Relaxed structures: Ru(0001) on MgF2(110) (rutile structure)

The metal film is strained to fit the substrate, and the learned potential PET-MAD placed it. DFT then relaxed the substrate's upper half and the film's two nearest planes, with the rest of the film rigid.

The substrate's slab alone (48 F and 24 Mg atoms), relaxed in r2SCAN+rVV10:
72
Lattice="-6.5114 3.0382 0 -6.5114 -9.1146 0 0 0 28.5171" pbc="T T F"
F -9.766 -6.081 5.5
F -9.766 -3.042 5.5
F -3.255 -3.042 5.5
F -3.255 -0.004 5.5
Mg -9.764 -4.561 6.635
Mg -9.764 -1.523 6.635
Mg -3.253 -1.523 6.635
Mg -3.253 1.515 6.635
F -7.736 -7.599 6.669
F -11.793 -4.56 6.673
F -7.736 -4.56 6.669
F -5.281 -4.56 6.673
F -7.736 -1.522 6.669
F -5.281 -1.522 6.673
F -1.224 -1.522 6.669
F -5.281 1.516 6.673
Mg -6.509 -6.079 6.85
Mg -6.509 -3.041 6.85
Mg -6.509 -0.003 6.85
Mg -6.509 3.035 6.85
F -9.764 -6.079 8.052
F -9.764 -3.04 8.052
F -3.253 -3.04 8.052
F -3.253 -0.002 8.052
F -6.511 -6.077 8.767
F -6.511 -3.039 8.767
F -6.511 0 8.767
F -6.511 3.038 8.767
F -8.483 -7.596 10.04
Mg -6.511 -7.596 10.04
Mg -9.767 -6.076 10.04
F -11.052 -4.557 10.04
F -8.483 -4.557 10.04
Mg -6.511 -4.557 10.04
F -4.54 -4.557 10.04
Mg -9.767 -3.038 10.04
Mg -3.256 -3.038 10.04
F -8.483 -1.519 10.04
Mg -6.511 -1.519 10.04
F -4.54 -1.519 10.04
F -1.971 -1.519 10.04
Mg -3.256 0 10.04
Mg -6.511 1.519 10.04
F -4.54 1.519 10.04
F -6.511 -6.077 11.314
F -6.511 -3.039 11.314
F -6.511 0 11.314
F 0 0 11.314
F -9.764 -6.079 12.028
F -9.764 -3.04 12.028
F -3.253 -3.04 12.028
F -3.253 -0.002 12.028
Mg -6.507 -6.079 13.231
Mg -6.507 -3.041 13.231
Mg -6.507 -0.003 13.231
Mg -6.507 3.035 13.231
F -7.734 -7.598 13.411
F -11.792 -4.56 13.408
Mg -9.763 -4.562 13.445
F -7.734 -4.56 13.411
F -5.28 -4.56 13.408
Mg -9.763 -1.523 13.445
F -7.734 -1.522 13.411
F -5.28 -1.522 13.408
Mg -3.252 -1.523 13.445
F -1.223 -1.522 13.411
F -5.28 1.516 13.408
Mg -3.252 1.515 13.445
F -9.764 -6.081 14.579
F -9.764 -3.043 14.579
F -3.253 -3.043 14.579
F -3.253 -0.004 14.579

The strained film alone (48 Ru atoms), relaxed in r2SCAN+rVV10:
48
Lattice="-6.5114 3.0382 0 -6.5114 -9.1146 0 0 0 28.5171" pbc="T T F"
Ru -6.807 -8.543 16.854
Ru -5.179 -6.265 16.853
Ru -7.892 -6.011 16.854
Ru -10.605 -5.758 16.854
Ru -3.551 -3.986 16.854
Ru -6.264 -3.733 16.854
Ru -8.977 -3.48 16.854
Ru -1.923 -1.707 16.854
Ru -4.636 -1.454 16.854
Ru -7.349 -1.201 16.854
Ru -3.008 0.824 16.854
Ru -5.722 1.078 16.854
Ru -6.616 -6.954 18.873
Ru -9.329 -6.701 18.873
Ru -12.043 -6.448 18.873
Ru -4.989 -4.676 18.873
Ru -7.702 -4.423 18.873
Ru -10.415 -4.169 18.873
Ru -3.361 -2.397 18.873
Ru -6.074 -2.144 18.873
Ru -8.787 -1.891 18.872
Ru -1.733 -0.119 18.873
Ru -4.446 0.135 18.873
Ru -7.159 0.388 18.873
Ru -6.809 -8.541 20.966
Ru -5.181 -6.263 20.966
Ru -7.894 -6.009 20.966
Ru -10.607 -5.756 20.966
Ru -3.553 -3.984 20.966
Ru -6.266 -3.731 20.966
Ru -8.979 -3.478 20.966
Ru -1.925 -1.705 20.966
Ru -4.638 -1.452 20.966
Ru -7.351 -1.199 20.966
Ru -3.01 0.827 20.966
Ru -5.723 1.08 20.966
Ru -6.628 -6.938 23.094
Ru -9.341 -6.685 23.094
Ru -12.054 -6.431 23.094
Ru -5 -4.659 23.094
Ru -7.713 -4.406 23.094
Ru -10.426 -4.153 23.094
Ru -3.372 -2.38 23.094
Ru -6.085 -2.127 23.094
Ru -8.798 -1.874 23.094
Ru -1.744 -0.102 23.094
Ru -4.457 0.151 23.094
Ru -7.17 0.405 23.094
